Crystal record: Cu3BiS2Te2 (Cmm2)

Cu3BiS2Te2 was built from Cu3VS2Te2 (Cmm2; itself a constructed crystal) by replacing V by Bi.

r2SCAN: meta-GGA DFT (our DFT code), gave the structure
PBEsol: plane-wave DFT (our DFT code), relaxed for itself
PET-OMat-S: machine-learned potential, relaxed for itself

Computing times, on virtual CPUs of a shared Intel Xeon server
Method | k-points | One run
r2SCAN (our DFT code) | 7×7×7 | 3.4 min on 2 CPUs
PBEsol (our DFT code) | 7×7×7 | 2.2 min on 2 CPUs
MS-PBEl (VASP) | 7×7×7 | not given
r2SCAN+SOC (our DFT code) | 7×7×7 | 9.8 min on 2 CPUs
HSE06 (VASP) | 4×4×4 | not given
PET-OMat-S | n/a | under 1 s on 1 CPU
One run is the wall time to compute the 8-atom cell from scratch, at fixed geometry with those k-points, plus any analysis of its bands, orbitals and charges, which differs between methods.

A machine-learned potential finds that this structure, once disturbed, distorts and gains at least 27 meV per atom. The formation energy's elemental references include the S8 molecule. The density of states is a broadened average over interpolated bands, and can be 20% or more from the value at the Fermi level itself.

Orthorhombic, Cmm2 (No. 35), with a = 8.107 Å, b = 8.341 Å, c = 5.636 Å
S 4d (0.245, 0, 0.220)
Bi 2a (0, 0, 0.543)
Cu 2a (0, 0, 0.052), 4c (1/4, 1/4, 0.438)
Te 4e (0, 0.331, 0.742)

Property | r2SCAN | PBEsol | PET-OMat-S
Formation energy (eV/atom) | 0.019 | 0.053 | 0.038
Volume per atom (Å³) | 23.82 | 22.17 | 23.83
Density of states at E_F (states/eV per atom) | 0.36 | 0.48 | n/a
Highest phonon at Γ (cm⁻¹) | 335 | 337 | 313

It has no band gap in r2SCAN, and the states at the Fermi level are mainly Te p and Cu d.

At 0 K, r2SCAN finds it unstable, with imaginary vibration at the zone centre (down to 49i cm⁻¹).